Relaxed structures from a DFT study of CH2CH(CH)O adsorbed on Mo(111)

They can include metastable forms and reference structures, such as a clean host or a free molecule. Learned potentials proposed many of the starting structures, and made any amorphous part.

A slab (C3H4Mo84O), relaxed in rev-vdW-DF2 with the first 42 atoms held:
92
Lattice="11.7814 0 0 -5.8907 10.203 0 0 0 25" pbc="T T F"
Mo 9.257 0.486 6
Mo 1.683 1.943 6
Mo 5.891 3.401 6
Mo -1.683 4.859 6
Mo 2.525 6.316 6
Mo 6.732 7.774 6
Mo -0.841 9.231 6
Mo 6.732 0.972 6.909
Mo -0.841 2.429 6.909
Mo 3.366 3.887 6.909
Mo 7.574 5.344 6.909
Mo 0 6.802 6.909
Mo 4.208 8.26 6.909
Mo -3.366 9.717 6.909
Mo 0 0 7.818
Mo 4.208 1.458 7.818
Mo 8.415 2.915 7.818
Mo 0.842 4.373 7.818
Mo 5.049 5.83 7.818
Mo -2.525 7.288 7.818
Mo 1.683 8.745 7.818
Mo 9.257 0.486 8.727
Mo 1.683 1.943 8.727
Mo 5.891 3.401 8.727
Mo -1.683 4.859 8.727
Mo 2.525 6.316 8.727
Mo 6.732 7.774 8.727
Mo -0.841 9.231 8.727
Mo 6.732 0.972 9.636
Mo -0.841 2.429 9.636
Mo 3.366 3.887 9.636
Mo 7.574 5.344 9.636
Mo 0 6.802 9.636
Mo 4.208 8.26 9.636
Mo -3.366 9.717 9.636
Mo 0 0 10.545
Mo 4.208 1.458 10.545
Mo 8.415 2.915 10.545
Mo 0.842 4.373 10.545
Mo 5.049 5.83 10.545
Mo -2.525 7.288 10.545
Mo 1.683 8.745 10.545
Mo 1.68 1.944 11.45
Mo 9.254 0.488 11.473
Mo 5.89 3.397 11.467
Mo -1.682 4.858 11.468
Mo 2.525 6.321 11.467
Mo 6.733 7.773 11.464
Mo -0.84 9.231 11.47
Mo -3.357 9.697 12.345
Mo 6.722 0.971 12.416
Mo -0.861 2.432 12.383
Mo 3.378 3.898 12.366
Mo 7.577 5.337 12.39
Mo -0.001 6.794 12.408
Mo 4.21 8.267 12.408
Mo 4.197 1.446 13.321
Mo 8.421 2.903 13.306
Mo 0.84 4.376 13.305
Mo 5.033 5.827 13.295
Mo -2.527 7.299 13.3
Mo 1.678 8.748 13.316
Mo 5.886 10.199 13.301
Mo 1.674 1.934 14.071
Mo 9.262 0.489 14.281
Mo 5.884 3.388 14.264
Mo -1.686 4.857 14.277
Mo 2.498 6.317 14.261
Mo 6.727 7.767 14.263
Mo -0.847 9.227 14.276
Mo 3.356 3.875 15.045
Mo 7.565 5.335 15.013
Mo -0.008 6.787 15.05
Mo 4.218 8.268 15.046
Mo 6.693 0.972 15.06
Mo -0.826 2.434 15.08
Mo -3.38 9.73 15.056
Mo 5.077 5.862 15.745
Mo -2.513 7.239 15.75
Mo 0.059 0.039 15.793
Mo 4.044 1.536 15.827
Mo 8.368 2.93 15.755
Mo 0.908 4.308 15.799
Mo 1.681 8.761 15.756
O 0.203 1.821 16.92
C 2.468 3.015 16.892
C 2.201 0.466 17.196
C 1.597 1.864 17.441
H 3.203 0.413 17.705
H 2.911 3.555 17.754
H -4.231 9.903 17.799
H 1.46 2.032 18.525

A slab (C3H4Mo84O), relaxed in rev-vdW-DF2 with the first 42 atoms held:
92
Lattice="11.7814 0 0 -5.8907 10.203 0 0 0 25" pbc="T T F"
Mo 9.257 0.486 6
Mo 1.683 1.943 6
Mo 5.891 3.401 6
Mo -1.683 4.859 6
Mo 2.525 6.316 6
Mo 6.732 7.774 6
Mo -0.841 9.231 6
Mo 6.732 0.972 6.909
Mo -0.841 2.429 6.909
Mo 3.366 3.887 6.909
Mo 7.574 5.344 6.909
Mo 0 6.802 6.909
Mo 4.208 8.26 6.909
Mo -3.366 9.717 6.909
Mo 0 0 7.818
Mo 4.208 1.458 7.818
Mo 8.415 2.915 7.818
Mo 0.842 4.373 7.818
Mo 5.049 5.83 7.818
Mo -2.525 7.288 7.818
Mo 1.683 8.745 7.818
Mo 9.257 0.486 8.727
Mo 1.683 1.943 8.727
Mo 5.891 3.401 8.727
Mo -1.683 4.859 8.727
Mo 2.525 6.316 8.727
Mo 6.732 7.774 8.727
Mo -0.841 9.231 8.727
Mo 6.732 0.972 9.636
Mo -0.841 2.429 9.636
Mo 3.366 3.887 9.636
Mo 7.574 5.344 9.636
Mo 0 6.802 9.636
Mo 4.208 8.26 9.636
Mo -3.366 9.717 9.636
Mo 0 0 10.545
Mo 4.208 1.458 10.545
Mo 8.415 2.915 10.545
Mo 0.842 4.373 10.545
Mo 5.049 5.83 10.545
Mo -2.525 7.288 10.545
Mo 1.683 8.745 10.545
Mo 9.255 0.483 11.464
Mo 1.689 1.947 11.47
Mo 5.887 3.4 11.464
Mo -1.68 4.858 11.468
Mo 2.524 6.316 11.472
Mo 6.731 7.777 11.45
Mo -0.843 9.23 11.469
Mo 6.729 0.96 12.389
Mo -0.839 2.421 12.399
Mo 3.372 3.892 12.416
Mo 7.581 5.324 12.356
Mo -0.006 6.801 12.41
Mo 4.186 8.26 12.383
Mo -3.35 9.723 12.366
Mo -0.004 0.006 13.294
Mo 4.183 1.448 13.305
Mo 8.412 2.92 13.292
Mo 0.844 4.371 13.314
Mo 5.046 5.835 13.313
Mo -2.53 7.279 13.312
Mo 1.685 8.735 13.305
Mo 6.722 7.779 14.077
Mo 5.872 3.385 14.249
Mo 9.249 0.478 14.267
Mo 1.671 1.94 14.274
Mo -1.682 4.874 14.263
Mo 2.529 6.328 14.272
Mo -0.859 9.227 14.282
Mo 6.715 0.969 15.015
Mo -0.856 2.427 15.033
Mo 7.558 5.33 15.039
Mo 3.394 3.915 15.058
Mo -0.025 6.802 15.052
Mo 4.214 8.26 15.085
Mo -3.408 9.678 15.076
Mo 8.423 2.847 15.745
Mo -0.001 0.007 15.761
Mo 4.221 1.478 15.753
Mo 0.845 4.365 15.751
Mo 5.204 5.911 15.837
Mo -2.66 7.244 15.817
Mo 1.629 8.749 15.757
C 7.293 6.415 16.939
O 5.192 7.722 16.951
C -4.442 9.002 17.177
C 6.592 7.681 17.46
H -3.456 8.962 17.693
H 7.536 5.738 17.78
H -4.922 9.821 17.788
H 6.454 7.583 18.553

A slab (C3H4Mo84O), relaxed in rev-vdW-DF2 with the first 42 atoms held:
92
Lattice="11.7814 0 0 -5.8907 10.203 0 0 0 25" pbc="T T F"
Mo 9.257 0.486 6
Mo 1.683 1.943 6
Mo 5.891 3.401 6
Mo -1.683 4.859 6
Mo 2.525 6.316 6
Mo 6.732 7.774 6
Mo -0.841 9.231 6
Mo 6.732 0.972 6.909
Mo -0.841 2.429 6.909
Mo 3.366 3.887 6.909
Mo 7.574 5.344 6.909
Mo 0 6.802 6.909
Mo 4.208 8.26 6.909
Mo -3.366 9.717 6.909
Mo 0 0 7.818
Mo 4.208 1.458 7.818
Mo 8.415 2.915 7.818
Mo 0.842 4.373 7.818
Mo 5.049 5.83 7.818
Mo -2.525 7.288 7.818
Mo 1.683 8.745 7.818
Mo 9.257 0.486 8.727
Mo 1.683 1.943 8.727
Mo 5.891 3.401 8.727
Mo -1.683 4.859 8.727
Mo 2.525 6.316 8.727
Mo 6.732 7.774 8.727
Mo -0.841 9.231 8.727
Mo 6.732 0.972 9.636
Mo -0.841 2.429 9.636
Mo 3.366 3.887 9.636
Mo 7.574 5.344 9.636
Mo 0 6.802 9.636
Mo 4.208 8.26 9.636
Mo -3.366 9.717 9.636
Mo 0 0 10.545
Mo 4.208 1.458 10.545
Mo 8.415 2.915 10.545
Mo 0.842 4.373 10.545
Mo 5.049 5.83 10.545
Mo -2.525 7.288 10.545
Mo 1.683 8.745 10.545
Mo 9.256 0.483 11.464
Mo 1.686 1.948 11.46
Mo 5.884 3.405 11.471
Mo -1.681 4.86 11.465
Mo 2.518 6.319 11.455
Mo 6.726 7.765 11.466
Mo -0.837 9.226 11.465
Mo 6.724 0.976 12.389
Mo -0.84 2.432 12.398
Mo 3.367 3.879 12.375
Mo 7.571 5.337 12.398
Mo -0.006 6.794 12.406
Mo 4.203 8.249 12.405
Mo -3.361 9.702 12.382
Mo 11.775 0.001 13.283
Mo 4.204 1.457 13.291
Mo 8.412 2.911 13.294
Mo 0.837 4.377 13.301
Mo 5.022 5.814 13.313
Mo -2.521 7.282 13.291
Mo 1.679 8.736 13.298
Mo 1.686 1.921 14.244
Mo 2.504 6.314 14.248
Mo 9.226 0.491 14.256
Mo 5.874 3.417 14.309
Mo -1.695 4.861 14.272
Mo 6.728 7.737 14.27
Mo -0.819 9.207 14.288
Mo 6.711 0.993 15.017
Mo -0.833 2.433 15.02
Mo 7.577 5.322 15.037
Mo -3.375 9.701 15
Mo 3.317 3.801 15.083
Mo -0.076 6.769 15.129
Mo 4.286 8.338 15.056
Mo 8.411 2.914 15.746
Mo 1.678 8.776 15.737
Mo 0.036 0.025 15.751
Mo 4.219 1.378 15.757
Mo 0.881 4.35 15.792
Mo 5.002 5.867 15.766
Mo -2.585 7.307 15.763
C 3.028 6.91 16.359
H 3.307 7.913 16.898
O 0.801 6.059 17.003
C 2.675 4.597 17.271
C 2.242 6.067 17.36
H 3.747 4.473 17.546
H 2.148 3.97 18.02
H 2.299 6.488 18.383

A slab (C3H4Mo84O), relaxed in rev-vdW-DF2 with the first 42 atoms held:
92
Lattice="11.7814 0 0 -5.8907 10.203 0 0 0 25" pbc="T T F"
Mo 9.257 0.486 6
Mo 1.683 1.943 6
Mo 5.891 3.401 6
Mo -1.683 4.859 6
Mo 2.525 6.316 6
Mo 6.732 7.774 6
Mo -0.841 9.231 6
Mo 6.732 0.972 6.909
Mo -0.841 2.429 6.909
Mo 3.366 3.887 6.909
Mo 7.574 5.344 6.909
Mo 0 6.802 6.909
Mo 4.208 8.26 6.909
Mo -3.366 9.717 6.909
Mo 0 0 7.818
Mo 4.208 1.458 7.818
Mo 8.415 2.915 7.818
Mo 0.842 4.373 7.818
Mo 5.049 5.83 7.818
Mo -2.525 7.288 7.818
Mo 1.683 8.745 7.818
Mo 9.257 0.486 8.727
Mo 1.683 1.943 8.727
Mo 5.891 3.401 8.727
Mo -1.683 4.859 8.727
Mo 2.525 6.316 8.727
Mo 6.732 7.774 8.727
Mo -0.841 9.231 8.727
Mo 6.732 0.972 9.636
Mo -0.841 2.429 9.636
Mo 3.366 3.887 9.636
Mo 7.574 5.344 9.636
Mo 0 6.802 9.636
Mo 4.208 8.26 9.636
Mo -3.366 9.717 9.636
Mo 0 0 10.545
Mo 4.208 1.458 10.545
Mo 8.415 2.915 10.545
Mo 0.842 4.373 10.545
Mo 5.049 5.83 10.545
Mo -2.525 7.288 10.545
Mo 1.683 8.745 10.545
Mo 9.258 0.486 11.461
Mo 1.684 1.951 11.461
Mo 5.886 3.407 11.467
Mo -1.678 4.865 11.471
Mo 2.522 6.314 11.46
Mo 6.729 7.771 11.467
Mo -0.843 9.23 11.459
Mo 6.727 0.977 12.393
Mo -0.837 2.433 12.396
Mo 3.358 3.887 12.4
Mo 7.577 5.346 12.393
Mo 0.002 6.806 12.395
Mo 4.193 8.251 12.407
Mo -3.363 9.706 12.383
Mo 4.206 1.456 13.287
Mo 8.415 2.916 13.292
Mo 0.843 4.394 13.305
Mo 5.029 5.822 13.293
Mo -2.517 7.292 13.297
Mo 1.664 8.74 13.268
Mo 5.884 10.199 13.279
Mo 1.675 1.911 14.248
Mo 9.227 0.49 14.259
Mo 5.891 3.429 14.275
Mo -1.677 4.866 14.267
Mo 2.513 6.339 14.32
Mo 6.724 7.749 14.285
Mo -0.803 9.221 14.275
Mo 6.716 1.019 15.014
Mo -0.833 2.437 15.014
Mo 7.587 5.343 15.022
Mo 4.211 8.316 15.027
Mo -3.371 9.713 15.002
Mo 3.334 3.782 15.064
Mo -0.054 6.829 15.126
Mo 0.013 0.001 15.735
Mo 8.416 2.925 15.745
Mo 5.031 5.875 15.743
Mo 4.189 1.413 15.755
Mo 0.86 4.34 15.785
Mo -2.599 7.316 15.764
Mo 1.725 8.817 15.803
C 2.81 5.521 16.441
O 0.48 5.971 17.017
H 3.696 5.234 17.129
C 1.842 6.192 17.472
C 2.061 7.681 17.632
H 3.065 7.884 18.049
H 1.926 5.646 18.436
H 1.313 8.076 18.354

A slab (C3H4Mo84O), relaxed in rev-vdW-DF2 with the first 42 atoms held:
92
Lattice="11.7814 0 0 -5.8907 10.203 0 0 0 25" pbc="T T F"
Mo 9.257 0.486 6
Mo 1.683 1.943 6
Mo 5.891 3.401 6
Mo -1.683 4.859 6
Mo 2.525 6.316 6
Mo 6.732 7.774 6
Mo -0.841 9.231 6
Mo 6.732 0.972 6.909
Mo -0.841 2.429 6.909
Mo 3.366 3.887 6.909
Mo 7.574 5.344 6.909
Mo 0 6.802 6.909
Mo 4.208 8.26 6.909
Mo -3.366 9.717 6.909
Mo 0 0 7.818
Mo 4.208 1.458 7.818
Mo 8.415 2.915 7.818
Mo 0.842 4.373 7.818
Mo 5.049 5.83 7.818
Mo -2.525 7.288 7.818
Mo 1.683 8.745 7.818
Mo 9.257 0.486 8.727
Mo 1.683 1.943 8.727
Mo 5.891 3.401 8.727
Mo -1.683 4.859 8.727
Mo 2.525 6.316 8.727
Mo 6.732 7.774 8.727
Mo -0.841 9.231 8.727
Mo 6.732 0.972 9.636
Mo -0.841 2.429 9.636
Mo 3.366 3.887 9.636
Mo 7.574 5.344 9.636
Mo 0 6.802 9.636
Mo 4.208 8.26 9.636
Mo -3.366 9.717 9.636
Mo 0 0 10.545
Mo 4.208 1.458 10.545
Mo 8.415 2.915 10.545
Mo 0.842 4.373 10.545
Mo 5.049 5.83 10.545
Mo -2.525 7.288 10.545
Mo 1.683 8.745 10.545
Mo 9.256 0.484 11.459
Mo 1.69 1.941 11.467
Mo 5.891 3.399 11.469
Mo -1.675 4.865 11.467
Mo 2.524 6.311 11.461
Mo 6.738 7.777 11.466
Mo -0.846 9.23 11.46
Mo 6.726 0.959 12.405
Mo -0.835 2.427 12.385
Mo 3.365 3.889 12.397
Mo 7.574 5.346 12.397
Mo 0.006 6.802 12.369
Mo 4.202 8.254 12.395
Mo -3.36 9.706 12.409
Mo 11.777 0.003 13.29
Mo 4.204 1.442 13.295
Mo 8.413 2.918 13.283
Mo 0.844 4.381 13.298
Mo 5.045 5.826 13.292
Mo -2.507 7.294 13.302
Mo 1.67 8.719 13.271
Mo 9.245 0.463 14.248
Mo 1.703 1.959 14.275
Mo 5.877 3.41 14.285
Mo -1.684 4.86 14.255
Mo 2.509 6.352 14.283
Mo 6.711 7.764 14.261
Mo -0.814 9.223 14.334
Mo 6.785 1.001 15.012
Mo -0.839 2.43 14.999
Mo 3.365 3.908 15.025
Mo 7.578 5.347 15.026
Mo 4.207 8.259 15.021
Mo 0 6.742 15.095
Mo -3.477 9.687 15.069
Mo 4.241 1.444 15.735
Mo 8.433 2.923 15.738
Mo 5.047 5.824 15.745
Mo 11.73 0.013 15.757
Mo 0.854 4.308 15.763
Mo -2.537 7.307 15.774
Mo 1.661 8.811 15.837
C -1.627 9.355 16.441
H -2.223 10.153 17.036
C -0.795 7.106 17.271
C -0.757 8.623 17.523
O 0.614 8.998 17.451
H -1.71 6.62 17.715
H 0.024 6.612 17.82
H -1.13 8.893 18.533
